Relaxed surfaces of In5Se7 (R-3)

Miller indices refer to the conventional cell with roughly a = 10.5 Å, c = 29.1 Å. A slab's termination, or an adsorbate's site, needn't be the most stable one. Unless it was free, the lattice is the bulk crystal's, which may come from another functional.

A (10-11) slab (30 In and 42 Se atoms), relaxed in r2SCAN+rVV10 with the first 43 atoms held:
72
Lattice="10.4954 0 0 -5.2477 10.1029 0 0 0 34.0735" pbc="T T F"
In 5.248 0.485 12.34
Se -1.442 5.266 12.269
Se 0.824 2.031 12.72
In 6.671 4.178 13.023
Se -2.162 9.115 13.24
In 0 7.377 13.349
Se 2.162 5.64 13.459
In 9.072 0.474 13.676
Se 4.423 2.62 13.979
In 0 4.166 14.359
Se 1.442 9.488 14.429
Se 5.977 6.155 14.636
In 2.235 0.895 15.017
Se 8.175 2.809 15.192
In 3.76 4.976 15.546
Se -0.72 6.389 15.841
Se 5.248 9.771 15.773
In 5.937 1.271 16.227
Se 1.496 3.237 16.554
In 7.425 5.334 16.685
Se 3.734 0.057 17.028
Se 3.005 6.941 17.137
In -0.812 1.634 17.369
Se 5.248 3.689 17.685
In 0.812 5.743 18.001
Se 7.49 0.436 18.233
Se -3.734 7.32 18.342
In 3.071 2.044 18.685
Se -1.496 4.14 18.815
In 4.558 6.106 19.143
Se 0.72 0.989 19.529
Se 0 7.709 19.597
In 6.735 2.402 19.824
Se 2.321 4.568 20.177
In -2.235 6.482 20.353
Se 4.519 1.222 20.734
Se 3.806 7.992 20.94
In 0 3.211 21.011
Se 6.072 4.757 21.391
In 1.423 6.904 21.694
Se 8.334 1.737 21.911
In 0 0 22.02
Se -3.086 8.365 22.13
Se 4.162 3.205 6.882
Se 8.147 3.842 8.101
In 2.215 2.652 8.393
In 5.758 3.654 8.812
Se 0.228 1.02 8.932
Se 1.324 4.71 9.742
In 2.894 9.557 10.056
In -0.943 3.373 10.206
Se 3.684 1.419 10.35
Se 5.127 5.009 10.931
Se 0.562 8.377 10.934
In -3.794 10.076 11.139
Se 7.639 1.892 11.665
In 2.896 3.728 11.682
Se 4.655 8.631 11.982
In 3.896 3.227 22.252
Se -0.314 5.094 22.934
In 5.512 6.761 23.013
Se 1.654 2.035 23.089
Se 0.657 8.711 23.539
In -1.396 7.342 23.948
In 7.593 3.471 23.976
Se 3.355 6.547 24.33
Se 5.189 2.472 24.548
In 0.509 3.334 25.059
Se 7.206 5.959 25.077
In 3.863 4.407 25.563
Se 8.879 2.27 25.825
Se 1.934 3.931 27.074

A (10-11) slab (45 In and 63 Se atoms), relaxed in r2SCAN+rVV10 with the first 42 atoms held:
108
Lattice="10.4954 0 0 -5.2477 10.1029 0 0 0 42.7445" pbc="T T F"
Se 1.496 3.237 16.554
In 7.425 5.334 16.685
Se 3.734 0.057 17.028
Se 3.005 6.941 17.137
In -0.812 1.634 17.369
Se 5.248 3.689 17.685
In 0.812 5.743 18.001
Se 7.49 0.436 18.233
Se -3.734 7.32 18.342
In 3.071 2.044 18.685
Se -1.496 4.14 18.815
In 4.558 6.106 19.143
Se 0.72 0.989 19.529
Se 0 7.709 19.597
In 6.735 2.402 19.824
Se 2.321 4.568 20.177
In -2.235 6.482 20.353
Se 4.519 1.222 20.734
Se 3.806 7.992 20.94
In 0 3.211 21.011
Se 6.072 4.757 21.391
In 1.423 6.904 21.694
Se 8.334 1.737 21.911
In 0 0 22.02
Se -3.086 8.365 22.13
In 3.825 3.199 22.347
Se -0.824 5.346 22.65
In 5.248 6.892 23.03
Se 1.442 2.111 23.1
Se 0.729 8.881 23.307
In 7.482 3.621 23.688
Se 2.927 5.534 23.863
In -1.488 7.701 24.217
Se 5.248 2.394 24.444
Se 4.528 9.114 24.512
In 0.689 3.997 24.898
Se 6.744 5.963 25.225
In 2.177 8.059 25.355
Se 8.982 2.783 25.699
Se -2.243 9.667 25.808
In 4.436 4.36 26.039
Se 0 6.414 26.356
Se 4.164 3.233 6.894
Se 8.095 3.304 8.155
In 2.341 2.512 8.443
Se 0.48 0.788 9.049
In 5.704 3.365 8.971
Se 1.324 4.551 9.747
In 2.822 9.565 9.756
In -0.898 3.171 10.208
Se 4.095 1.602 10.35
Se 5.239 5.118 10.9
Se 0.547 8.311 10.884
In -3.985 9.967 11.367
In 3.028 3.781 11.68
Se 7.79 1.776 11.835
Se 4.472 8.485 11.917
Se -1.427 5.067 12.228
In 5.326 0.35 12.38
Se 1.07 2.078 12.882
In 6.651 4.163 12.958
In -0.048 7.243 13.165
Se -2.214 9.117 13.16
Se 2.185 5.565 13.509
In 8.931 0.151 13.669
Se 4.648 2.579 14.035
In -0.04 4.147 14.402
Se 5.987 6.132 14.619
Se 1.357 9.37 14.555
In 2.198 0.817 15.027
Se 8.234 2.877 15.378
In 3.793 4.949 15.573
Se -0.718 6.415 15.786
Se 5.19 9.742 15.76
In 5.955 1.294 16.222
In 6.077 8.435 26.682
Se 2.249 3.157 26.897
Se 1.38 10.086 26.91
In -2.295 4.675 27.402
Se 3.72 6.916 27.627
In -0.802 8.883 27.901
Se 5.888 3.614 28.181
Se 0.052 0.308 28.339
In 1.504 5.179 28.402
Se -2.884 7.078 28.77
In 2.947 9.364 28.835
Se -0.627 3.859 29.339
Se 3.751 0.77 29.586
In 5.321 5.698 29.716
Se 0.674 7.642 30.033
In 1.47 0.135 30.621
Se 7.456 1.126 30.62
Se 2.957 4.792 30.68
In -1.389 5.843 30.808
Se 5.188 8.082 31.45
In 0.179 9.829 31.507
Se 6.823 4.751 31.804
In 9.052 0.083 32.424
Se 0.514 1.701 32.454
In 4.299 3.008 32.633
In 2.157 6.473 32.591
Se -1.793 9.663 33.14
Se -0.191 5.418 33.212
In 5.767 6.432 33.533
Se 1.947 8.868 33.655
In -1.478 7.413 34.171
Se 3.643 5.247 34.367
Se -3.424 6.917 35.657

A (31-42) slab (75 In and 105 Se atoms), relaxed in r2SCAN+rVV10 with the first 60 atoms held:
180
Lattice="11.3845 0 0 -7.9668 32.5194 0 0 0 26.562" pbc="T T F"
Se -5.429 28.084 11.201
In -0.116 9.907 11.29
In -5.117 30.828 11.376
Se 2.984 1.119 11.463
Se -0.063 12.545 11.456
Se -1.92 22.039 11.639
In 3.318 3.992 11.742
In -2.053 24.761 11.668
Se 3.379 6.629 11.843
Se 1.414 16.084 11.893
In 1.473 18.742 11.942
Se -1.706 27.63 11.867
In -1.184 30.545 12.137
Se 6.842 0.684 12.186
Se 4.876 10.14 12.235
Se 1.995 21.657 12.212
In 4.938 12.776 12.337
In 2.341 24.527 12.41
Se 2.209 27.249 12.439
Se 8.318 4.223 12.622
Se 5.271 15.649 12.615
In 5.406 18.46 12.703
In 8.371 6.862 12.789
Se 8.729 9.765 12.83
Se 5.717 21.203 12.878
Se -7.421 30.851 12.907
In 0.398 1.036 13.034
In -2.156 12.742 13.053
Se 0.854 3.896 13.281
Se -2.13 15.405 13.26
In -3.129 20.155 13.281
Se -4.128 24.906 13.302
In 1.311 6.755 13.528
In -4.102 27.569 13.509
Se 1.163 9.46 13.655
Se -0.591 19.108 13.684
Se -3.603 30.546 13.732
In 4.722 0.93 13.773
Se 4.775 3.569 13.94
In -0.279 21.851 13.859
Se -0.145 24.661 13.947
Se 2.918 13.062 14.123
In 2.785 15.784 14.152
In 0.189 27.534 14.225
Se 3.132 18.654 14.35
Se 0.251 30.171 14.327
Se 6.252 7.108 14.376
In 6.311 9.766 14.425
In 3.653 21.568 14.62
Se 9.714 1.163 14.719
Se 6.833 12.681 14.695
Se 3.713 24.227 14.669
In 9.776 3.8 14.82
In 7.179 15.55 14.894
Se -4.338 18.272 14.923
Se -1.276 6.673 15.099
Se -6.195 27.765 15.106
In -1.141 9.483 15.186
In -6.142 30.404 15.272
Se -0.829 12.227 15.361
Se 6.856 13.646 6.49
Se 6.645 17.962 6.824
Se -4.62 28.523 6.962
Se -0.211 12.405 7.072
Se -1.038 22.437 7.33
Se 0.212 7.483 7.473
In -3.757 15.786 7.497
Se 2.36 16.639 7.52
Se 3.477 0.933 7.581
In 7.073 3.52 7.73
Se 4.155 6.993 7.703
In -0.475 30.62 7.715
In -4.75 30.866 7.816
In 0.233 10.05 7.89
Se -1.086 27.333 7.915
Se 5.57 10.152 8.067
Se 7.576 0.987 8.186
In 4.428 4.55 8.205
In -1.462 24.752 8.179
In 2.824 24.848 8.305
Se 9.479 4.571 8.399
In 2.187 18.998 8.448
In 5.758 12.63 8.536
Se 2.665 21.555 8.479
Se 2.792 27.647 8.619
Se -4.75 21.679 8.887
In 6.506 19.191 9.024
In 9.442 7.16 9.07
In -1.433 13.024 9.241
Se -1.787 15.682 9.16
In -3.527 27.657 9.183
In 1.493 1.412 9.29
Se 1.925 4.076 9.315
Se -6.917 31.161 9.258
In 2.263 7.293 9.415
Se -2.072 9.886 9.363
Se -3.692 25.023 9.51
In 0.113 21.801 9.588
In 5.541 0.99 9.823
Se 2.061 9.906 9.803
Se -0.062 19.146 9.799
Se -2.864 30.7 9.791
Se 3.649 13.34 9.928
In 3.09 15.883 9.87
In 0.56 27.482 10.045
In 6.525 9.48 10.306
Se 4.115 18.403 10.316
Se 0.362 24.604 10.279
Se 5.627 3.626 10.384
Se 7.083 6.976 10.385
In 4.607 22.003 10.417
Se 0.781 30.161 10.362
Se 10.583 1.475 10.636
Se 7.448 12.941 10.687
Se 4.336 24.547 10.733
In 3.366 29.079 10.722
In 10.295 4.075 10.914
In -3.64 15.628 11.184
Se -3.628 18.328 11.166
Se -0.513 6.856 11.369
Se 2.222 0.936 15.193
Se -2.63 21.982 15.396
In -2.617 24.683 15.378
In 2.798 3.717 15.648
In 1.761 11.232 15.84
Se 0.79 15.764 15.829
Se 2.51 6.317 15.926
Se -2.322 27.37 15.875
In 0.519 18.308 16.145
Se 6.01 0.815 16.177
Se 7.466 4.165 16.178
Se 4.345 10.15 16.2
Se 1.012 21.908 16.246
Se 4.764 15.707 16.283
In -1.399 30.831 16.256
In 4.566 12.829 16.517
Se 1.477 26.971 16.634
In 7.552 6.801 16.739
In 2.037 24.428 16.692
Se 7.991 9.61 16.771
Se 5.188 21.165 16.763
Se 3.065 30.404 16.759
In 5.014 18.51 16.974
In 10.83 0.499 17.147
Se -2.566 15.288 17.052
Se -0.216 3.716 17.247
Se -4.185 30.425 17.199
In 0.216 6.38 17.272
Se 0.659 9.15 17.304
In -4.825 27.287 17.321
In -2.731 12.654 17.379
Se -4.471 24.629 17.402
In 3.651 0.631 17.492
In -1.379 21.119 17.538
Se -1.508 18.632 17.675
Se 2.334 12.664 17.943
In -0.631 27.681 18.026
Se 2.462 18.755 18.083
In 2.94 21.313 18.114
Se 3.614 3.22 18.163
In 2.302 15.463 18.257
In 8.666 3.241 18.357
Se 5.518 6.804 18.376
In 6.588 15.558 18.383
Se -0.443 30.158 18.495
Se 6.213 12.978 18.647
In -1.508 9.445 18.746
In -6.491 30.261 18.672
In 6.021 4.272 18.832
In 5.602 9.691 18.847
Se 8.938 0.798 18.859
Se 9.617 6.859 18.981
Se 2.767 23.672 19.042
Se 1.497 0.308 19.089
In -2.501 24.525 19.065
Se 6.165 17.873 19.232
Se -6.047 27.906 19.49
Se -1.638 11.788 19.6
Se -1.519 22.348 19.738
Se -1.73 26.665 20.072
